Relaxed surfaces of LaMo2Al20 (Fd-3m)

Miller indices refer to the conventional cell with roughly a = 14.7 Å. A slab's termination, or an adsorbate's site, needn't be the most stable one. Unless it was free, the lattice is the bulk crystal's, which may come from another functional.

A (111) slab (80 Al, 4 La and 8 Mo atoms), relaxed in r2SCAN with the first 40 atoms held:
92
Lattice="10.3047 0 0 -5.1523 8.9241 0 0 0 31.7619" pbc="T T F"
Al 6.308 0.667 12.97
Al 9.149 0.667 12.97
Al 7.728 3.128 12.97
Mo 0 2.975 13.079
Mo 5.152 2.975 13.079
Al -2.576 7.437 13.079
Mo 2.576 7.437 13.079
Al 2.576 2.822 13.187
Al 1.155 5.282 13.187
Al 3.997 5.282 13.187
Al 1.203 0.899 14.546
Al 3.95 0.899 14.546
Al -1.196 5.054 14.546
Al 6.349 5.054 14.546
Al 0.177 7.433 14.546
Al 4.975 7.433 14.546
Al -1.155 2.308 15.29
Al 6.308 2.308 15.29
Al 2.576 8.771 15.29
Al 1.196 3.665 15.528
Al 3.956 3.665 15.528
Al 2.576 6.055 15.528
La -2.576 7.437 16.234
Al 5.33 0.102 16.8
Al 10.127 0.102 16.8
Al 7.728 4.257 16.8
Al 2.576 1.487 17.285
Mo 7.728 1.487 17.285
Al 0 5.949 17.285
Al 5.152 5.949 17.285
Al -0.177 2.872 17.771
Al 5.33 2.872 17.771
Al 2.576 7.641 17.771
La 2.576 4.462 18.337
Al -2.576 5.843 19.043
Al -3.956 8.233 19.043
Al -1.196 8.233 19.043
Al 6.308 0.667 19.281
Al 9.149 0.667 19.281
Al 7.728 3.128 19.281
La 7.728 1.487 7.864
Al 0.199 3.09 8.309
Al 4.953 3.09 8.309
Al 2.576 7.207 8.309
Mo 2.576 4.462 8.899
Al 5.244 0.053 9.119
Al 10.213 0.053 9.119
Al 7.728 4.356 9.119
Al 2.576 1.699 9.164
Al 0.183 5.844 9.164
Al 4.969 5.844 9.164
La -2.576 7.437 10
Al -1.167 2.301 10.632
Al 6.319 2.301 10.632
Al 2.576 8.784 10.632
Al 1.155 3.642 10.813
Al 3.997 3.642 10.813
Al 2.576 6.103 10.813
Al 1.198 0.918 11.596
Al 3.955 0.918 11.596
Al -1.182 5.04 11.596
Al 6.335 5.04 11.596
Al 0.196 7.428 11.596
Al 4.956 7.428 11.596
Al 1.216 2.071 20.061
Al 3.937 2.071 20.061
Al -0.175 4.479 20.061
Al 5.327 4.479 20.061
Al 1.186 6.836 20.061
Al 3.967 6.836 20.061
Mo -2.576 4.479 21.399
Mo -5.138 8.916 21.399
Mo -0.015 8.916 21.399
Al 2.576 0.162 21.571
Al 2.576 4.462 21.614
Al -1.148 6.612 21.571
Al 6.3 6.612 21.571
Al -1.13 2.323 21.703
Al 6.282 2.323 21.703
Al 2.576 8.741 21.703
Al 1.214 2.089 23.043
Al 3.938 2.089 23.043
Al -0.16 4.469 23.043
Al 5.313 4.469 23.043
Al 1.202 6.828 23.043
Al 3.951 6.828 23.043
Al -2.576 5.786 23.928
Al -4.005 8.262 23.928
Al -1.147 8.262 23.928
Al 6.313 0.67 23.991
Al 9.144 0.67 23.991
Al 7.728 3.122 23.991

A (111) slab (80 Al, 4 La and 8 Mo atoms), relaxed in r2SCAN with the first 46 atoms held:
92
Lattice="10.3047 0 0 -5.1523 8.9241 0 0 0 31.9015" pbc="T T F"
Al 1.155 3.642 12.404
Al 3.997 3.642 12.404
Al 2.576 6.103 12.404
Mo 2.576 1.487 12.513
Al 7.728 1.487 12.513
Mo 0 5.949 12.513
Mo 5.152 5.949 12.513
Al -2.576 5.796 12.621
Al -3.997 8.257 12.621
Al -1.155 8.257 12.621
Al 0.177 1.484 13.98
Al 4.975 1.484 13.98
Al -1.203 3.874 13.98
Al 6.355 3.874 13.98
Al 1.196 8.029 13.98
Al 3.956 8.029 13.98
Al 2.576 2.822 14.724
Al 1.155 5.282 14.724
Al 3.997 5.282 14.724
Al 2.576 0.106 14.962
Al -1.196 6.64 14.962
Al 6.349 6.64 14.962
La 7.728 1.487 15.668
Al 0.177 3.077 16.234
Al 4.975 3.077 16.234
Al 2.576 7.232 16.234
Al 0 0 16.719
Al 5.152 0 16.719
Al -2.576 4.462 16.719
Mo 2.576 4.462 16.719
Al 2.576 1.692 17.205
Al 0.177 5.847 17.205
Al 4.975 5.847 17.205
La -2.576 7.437 17.771
Al -1.196 2.284 18.477
Al 6.349 2.284 18.477
Al 2.576 8.818 18.477
Al 1.155 3.642 18.715
Al 3.997 3.642 18.715
Al 2.576 6.103 18.715
Al 1.196 0.895 19.459
Al 3.956 0.895 19.459
Al -1.203 5.05 19.459
Al 6.355 5.05 19.459
Al 0.177 7.44 19.459
Al 4.975 7.44 19.459
Al 2.576 1.313 7.786
Al -0.151 6.037 7.786
Al 5.304 6.037 7.786
Mo -2.576 7.437 8.328
Al 0.207 3.094 8.5
Al 4.945 3.094 8.5
Al 2.576 7.198 8.5
Al -2.576 4.704 8.569
Al -4.943 8.803 8.569
Al -0.21 8.803 8.569
La 7.728 1.487 9.376
Al 2.576 2.873 10.025
Al 1.2 5.257 10.025
Al 3.952 5.257 10.025
Al 2.576 0.169 10.239
Al -1.142 6.609 10.239
Al 6.294 6.609 10.239
Al 0.199 1.492 11.003
Al 4.953 1.492 11.003
Al -1.185 3.889 11.003
Al 6.337 3.889 11.003
Al 1.192 8.006 11.003
Al 3.96 8.006 11.003
Mo -0.019 2.964 20.823
Mo 5.171 2.964 20.823
Mo 2.576 7.458 20.823
Al -2.576 7.437 20.877
Al 6.317 0.672 20.98
Al 9.14 0.672 20.98
Al 7.728 3.118 20.98
Al 2.576 2.827 21.106
Al 1.16 5.28 21.106
Al 3.992 5.28 21.106
Al 1.165 0.955 22.5
Al 3.987 0.955 22.5
Al -1.166 4.994 22.5
Al 6.319 4.994 22.5
Al 0.245 7.437 22.5
Al 4.908 7.437 22.5
Al -1.161 2.305 23.357
Al 6.313 2.305 23.357
Al 1.157 3.643 23.412
Al 3.995 3.643 23.412
Al 2.576 6.101 23.412
Al 2.576 8.777 23.357
La -2.576 7.437 23.916

A (100) slab (80 Al, 4 La and 8 Mo atoms), relaxed in r2SCAN with the first 40 atoms held:
92
Lattice="10.3047 0 0 0 10.3047 0 0 0 29.9622" pbc="T T F"
Al 7.728 0 12.126
Al 2.576 2.576 12.314
Mo 7.728 2.576 12.314
Al 2.576 7.728 12.314
Mo 7.728 7.728 12.314
Al 7.728 5.152 12.501
Al 5.33 3.772 13.164
Al 10.127 3.772 13.164
Al 5.33 6.532 13.164
Al 10.127 6.532 13.164
Al 1.203 0 13.415
Al 3.95 0 13.415
Al 6.308 1.421 14.135
Al 9.149 1.421 14.135
La 2.576 5.152 14.135
Al 6.308 8.884 14.135
Al 9.149 8.884 14.135
Al 7.728 3.779 14.856
Al 7.728 6.526 14.856
Al 1.196 2.399 15.106
Al 3.956 2.399 15.106
Al 1.196 7.906 15.106
Al 3.956 7.906 15.106
Al 2.576 0 15.769
Mo 0 0 15.957
Mo 5.152 0 15.957
Al 0 5.152 15.957
Al 5.152 5.152 15.957
Al 7.728 0 16.144
Al 6.349 2.399 16.807
Al 9.108 2.399 16.807
Al 6.349 7.906 16.807
Al 9.108 7.906 16.807
Al 2.576 3.779 17.058
Al 2.576 6.526 17.058
Al 1.155 1.421 17.778
Al 3.997 1.421 17.778
La 7.728 5.152 17.778
Al 1.155 8.884 17.778
Al 3.997 8.884 17.778
Al 6.337 2.807 7.85
Al 9.12 2.807 7.85
Al 6.337 7.498 7.85
Al 9.12 7.498 7.85
Al 7.728 5.152 8.2
Al 2.576 5.152 8.504
Mo 0.011 5.152 8.78
Mo 5.142 5.152 8.78
Al 5.45 0 8.867
Al 10.007 0 8.867
Al 1.176 2.732 9.282
Al 3.976 2.732 9.282
Al 1.176 7.572 9.282
Al 3.976 7.572 9.282
Al 7.728 1.388 9.739
Al 7.728 8.916 9.739
La 2.576 0 10.462
Al 6.32 3.728 10.458
Al 9.137 3.728 10.458
Al 6.32 6.577 10.458
Al 9.137 6.577 10.458
Al 1.215 5.152 11.141
Al 3.937 5.152 11.141
Al 5.315 1.407 11.437
Al 10.142 1.407 11.437
Al 5.315 8.898 11.437
Al 10.142 8.898 11.437
Al 6.357 0 18.489
Al 9.1 0 18.489
Al 0.156 3.755 18.858
Al 4.996 3.755 18.858
Al 0.156 6.549 18.858
Al 4.996 6.549 18.858
Al 7.728 2.485 19.477
Mo 2.576 2.61 19.471
Mo 2.576 7.694 19.471
Al 7.728 7.819 19.477
Al 2.576 5.152 19.625
Al 2.576 0 19.893
Al 0.204 1.435 20.533
Al 4.948 1.435 20.533
Al 0.204 8.87 20.533
Al 4.948 8.87 20.533
Al 6.39 5.152 20.786
Al 9.067 5.152 20.786
La 7.728 0 21.296
Al 1.135 3.75 21.627
Al 4.017 3.75 21.627
Al 1.135 6.555 21.627
Al 4.017 6.555 21.627
Al 2.576 1.497 22.195
Al 2.576 8.807 22.195

A (311) slab (120 Al, 6 La and 12 Mo atoms), relaxed in r2SCAN with the first 58 atoms held:
138
Lattice="10.3047 0 0 -5.1523 17.0884 0 0 0 29.0267" pbc="T T F"
Al 1.203 13.512 12.214
Al 3.95 13.512 12.214
Al 0 7.767 12.316
Al 5.152 7.767 12.316
Al -1.155 11.92 12.26
Al 6.308 11.92 12.26
Mo -2.576 16.312 12.316
Al 2.576 16.312 12.316
Al 6.355 2.023 12.419
Al 9.102 2.023 12.419
Al 1.155 3.615 12.373
Al 3.997 3.615 12.373
Al 2.576 6.055 12.727
Al 1.196 10.621 12.721
Al 3.956 10.621 12.721
Al -3.997 14.49 13.471
Al -1.155 14.49 13.471
Al 2.576 1.474 13.585
Al -4.975 17.031 13.596
Al -0.177 17.031 13.596
Al 2.576 8.54 13.898
La 7.728 6.991 13.964
Al 0.177 5.328 14.254
Al 4.975 5.328 14.254
Al -1.196 9.895 14.26
Al 6.349 9.895 14.26
Al 2.576 12.508 14.344
Mo 2.576 3.884 14.513
Al 7.728 3.884 14.513
Mo 0 12.428 14.513
Mo 5.152 12.428 14.513
Al -2.576 12.348 14.683
Al 0.177 2.439 14.772
Al 4.975 2.439 14.772
Al 1.196 14.96 14.767
Al 3.956 14.96 14.767
La 7.728 0.777 15.063
Al -2.576 16.315 15.129
Al 2.576 6.294 15.442
Al 0.177 7.825 15.431
Al 4.975 7.825 15.431
Al 1.155 10.366 15.555
Al 3.997 10.366 15.555
Al 2.576 1.712 16.3
Al -3.956 14.235 16.305
Al -1.196 14.235 16.305
Al -1.203 5.744 16.608
Al 6.355 5.744 16.608
Al 0 0 16.71
Al 5.152 0 16.71
Al 1.155 4.152 16.654
Al 3.997 4.152 16.654
Al -2.576 8.544 16.71
Mo 2.576 8.544 16.71
Al -1.203 11.344 16.813
Al 6.355 11.344 16.813
Al 1.155 12.936 16.767
Al 3.997 12.936 16.767
Al 9.119 2.586 7.698
Al 6.388 2.732 7.675
Al 4.159 4.147 7.745
Al 1 4.134 7.755
Al 2.596 6.386 8.096
Al 4.068 1.328 8.235
Al 1.106 1.357 8.282
Al -0.294 15.622 8.334
Al -2.395 13.735 8.372
Al -1.245 5.185 8.926
Al 6.405 5.21 8.935
Al -2.57 9.207 9.06
Al -0.256 7.646 9.263
Al 5.395 7.66 9.265
Al -2.657 16.324 9.417
La 2.588 14.779 9.616
Al 6.367 0.589 9.692
Al 9.143 0.632 9.747
Al 5.411 13.025 9.721
Al 2.58 3.156 9.798
Al -0.148 12.988 9.766
Mo 5.199 3.064 10.245
Al 7.738 3.071 10.16
Al -0.182 10.217 10.227
Al 5.339 10.248 10.222
Mo -2.55 11.623 10.16
Mo -0.035 3.121 10.274
Al 1.137 5.567 10.316
Al 4.03 5.555 10.322
Al 2.611 11.675 10.403
La 2.579 8.45 10.611
Al 7.725 7.001 10.705
Al 5.353 15.576 10.941
Al -2.554 14.071 11.007
Al 1.157 1.024 11.095
Al 3.992 0.999 11.077
Al -0.174 15.589 11.074
Al -2.581 9.471 11.844
Al -1.198 4.927 11.901
Al 6.354 4.913 11.898
Al 9.132 2.844 17.128
Al 6.332 2.861 17.122
Al 2.574 15.377 17.18
Al 1.153 6.752 17.909
Al 3.994 6.772 17.926
Al 4.982 9.273 17.949
Al 2.598 10.795 18.006
Al 0.196 9.293 18.059
Al 7.726 0.767 18.276
La -2.571 16.392 18.381
Al -2.524 13.185 18.631
Al 4.982 14.639 18.75
Al 1.198 2.207 18.795
Al 3.958 2.213 18.782
Mo -0.033 4.665 18.784
Mo 5.193 4.716 18.813
Al 0.174 14.602 18.764
Al 7.735 4.718 18.888
Mo 2.606 13.224 18.854
Al 2.574 4.64 19.2
Al -1.188 7.168 19.203
Al 5.013 11.874 19.25
Al 6.364 7.211 19.277
Al 0.257 11.826 19.295
La -2.562 10.092 19.406
Al 2.508 8.576 19.578
Al 5.482 0.104 19.734
Al 9.979 0.125 19.733
Al 2.583 15.42 20.176
Al 6.263 2.694 20.269
Al 9.184 2.728 20.321
Al 1.065 6.58 20.682
Al 4.07 6.58 20.746
Al 4.85 9.309 20.702
Al 2.759 11.159 20.656
Mo 7.73 0.732 20.821
Al -1.183 5.364 21.34
Al 1.134 3.937 21.402
Al 3.987 3.921 21.421
Al 6.349 5.209 21.373

A (331) slab (160 Al, 8 La and 16 Mo atoms), relaxed in r2SCAN with the first 66 atoms held:
184
Lattice="10.3047 0 0 5.1523 22.4585 0 0 0 28.884" pbc="T T F"
Al 3.956 9.179 12.022
Al 11.501 9.179 12.022
Al 7.728 3.751 12.248
Al 11.507 20.205 12.252
Al 14.254 20.205 12.252
Al 4.975 13.04 12.523
Al 10.482 13.04 12.523
Al 2.576 1.607 12.753
Al 2.576 6.501 12.835
Mo 7.728 6.501 12.835
Mo 5.152 17.73 12.835
Mo 10.305 17.73 12.835
Al 12.881 17.913 12.792
Al 12.881 11.395 12.917
Al 7.728 17.548 12.878
Al 5.33 22.421 13.147
Al 10.127 22.421 13.147
Al 7.728 9.251 13.422
Al 6.355 15.256 13.418
Al 9.102 15.256 13.418
Al 1.196 3.823 13.648
Al 3.956 3.823 13.648
Al 12.881 14.002 13.714
Al 5.33 7.603 13.804
Al 10.127 7.603 13.804
Al 6.308 19.829 13.8
Al 9.149 19.829 13.8
Al 6.349 2.168 14.038
Al 9.108 2.168 14.038
La 7.728 12.411 14.089
Al 6.308 4.993 14.377
Al 9.149 4.993 14.377
Al 5.152 10.638 14.507
Al 10.305 10.638 14.507
Mo 7.728 21.867 14.507
Al 12.881 21.867 14.507
Al 3.997 16.283 14.636
Al 11.46 16.283 14.636
La 2.576 8.865 14.924
Al 11.501 19.108 14.975
Al 14.261 19.108 14.975
Al 1.155 1.447 15.213
Al 3.997 1.447 15.213
Al 4.975 13.673 15.209
Al 10.482 13.673 15.209
Al 7.728 7.275 15.299
Al 6.349 17.453 15.365
Al 9.108 17.453 15.365
Al 3.95 6.02 15.595
Al 11.507 6.02 15.595
Al 12.881 12.025 15.591
Al 5.33 21.314 15.866
Al 10.127 21.314 15.866
Al 2.576 3.729 16.135
Al 7.728 9.882 16.096
Al 7.728 3.364 16.221
Mo 5.152 3.546 16.178
Mo 10.305 3.546 16.178
Al 7.728 14.775 16.178
Mo 12.881 14.775 16.178
Al 7.728 19.669 16.26
Al 5.33 8.236 16.49
Al 10.127 8.236 16.49
Al 6.355 1.072 16.761
Al 9.102 1.072 16.761
Al 12.881 17.526 16.766
Al 2.542 5.189 7.843
Al 4.028 0.005 7.965
Mo 7.72 5.286 8.009
Al 6.247 22.393 7.976
Al 12.877 13.297 8.156
Al 3.878 2.645 8.338
La 7.748 14.854 8.316
Al 5.193 16.84 8.262
Al 10.313 16.887 8.264
Al 11.75 22.216 8.348
Al 1.146 2.623 8.397
Al 6.265 7.37 8.374
Al 9.178 7.38 8.365
Al 5.314 19.65 8.465
Al 10.216 19.774 8.489
Al 9.006 0.778 8.679
Al 7.76 18.101 8.71
Al 5.338 4.766 8.989
Al 10.104 4.812 8.979
Al 6.345 11.897 8.956
Al 9.114 11.896 8.966
Al 7.727 9.599 9.225
Al 2.574 9.375 9.287
Al 12.882 15.834 9.261
Al 7.724 3.127 9.48
Mo 7.718 20.765 9.454
Al 4.875 14.206 9.569
Al 10.59 14.208 9.583
Al 13.111 20.367 9.624
Mo 5.176 9.46 9.67
Mo 10.278 9.46 9.672
Al 3.933 7.031 9.849
Al 11.514 7.038 9.852
Al 2.551 1.035 10.114
Al 3.956 11.631 10.184
Al 11.501 11.631 10.191
Al 14.275 17.991 10.329
Al 11.543 18.065 10.318
Al 7.724 5.742 10.37
Al 5.326 21.779 10.448
Al 10.076 21.873 10.468
Al 6.381 16.35 10.727
Al 9.105 16.388 10.713
La 2.564 4.17 10.897
Al 6.332 19.157 10.966
Al 9.162 19.195 10.964
Al 10.209 2.451 11.102
Al 5.247 2.526 11.158
Al 7.741 13.574 11.163
Mo 12.884 13.603 11.175
Al 6.303 8.006 11.292
Al 9.152 8.006 11.293
La 7.706 0.572 11.617
Al 6.315 10.842 11.634
Al 9.142 10.838 11.639
Al 4.007 15.629 11.81
Al 11.465 15.646 11.796
Al 5.292 5.416 11.855
Al 10.153 5.406 11.855
Al 7.72 21.464 11.93
Al 6.343 12.116 17.006
Al 9.111 12.119 17.007
Al 7.73 22.243 17.067
Al 6.311 5.645 17.209
Al 9.147 5.645 17.21
Al 4.967 15.847 17.192
Al 10.493 15.849 17.194
Al 3.989 10.451 17.358
Al 11.463 10.454 17.354
Al 5.142 18.783 17.378
Al 10.317 18.777 17.376
La 12.879 20.695 17.547
Mo 7.729 7.721 17.738
Al 2.58 7.725 17.829
Al 3.97 13.314 17.772
Al 11.486 13.313 17.771
Al 1.147 2.095 18.036
Al 4.005 2.094 18.035
Al 1.179 4.909 18.382
Al 3.974 4.913 18.38
La 7.729 17.068 18.389
Al 5.413 21.832 18.554
Al 10.046 21.836 18.556
Al 6.333 3.316 18.807
Al 9.124 3.315 18.803
Al 12.881 15.559 18.812
Al 6.373 9.624 18.855
Al 9.084 9.624 18.852
Al 7.731 20.231 18.988
Al 6.338 14.214 19.197
Al 9.119 14.214 19.198
Al 7.727 1.009 19.293
Mo 5.131 11.783 19.321
Mo 10.327 11.782 19.322
Al 5.484 7.07 19.402
Al 9.973 7.07 19.402
Mo 2.576 0.495 19.482
Al 12.88 18.16 19.458
Al 7.729 5.532 19.641
Al 7.728 11.895 19.709
Al 12.881 11.716 19.821
Al 4.864 16.46 19.898
Al 10.594 16.46 19.896
Al 10.288 19.176 19.947
Al 3.95 9.37 20.007
Al 11.508 9.369 20.005
Al 5.172 19.173 19.95
Al 2.575 3.167 20.244
Al 5.017 1.39 20.421
Al 10.437 1.383 20.417
La 2.578 6.462 20.647
Al 3.981 13.911 20.551
Al 11.475 13.913 20.551
Al 7.73 7.915 20.821
Al 11.622 21.516 20.818
Al 14.138 21.512 20.812
Al 6.41 21.302 21.182
Al 9.047 21.302 21.184
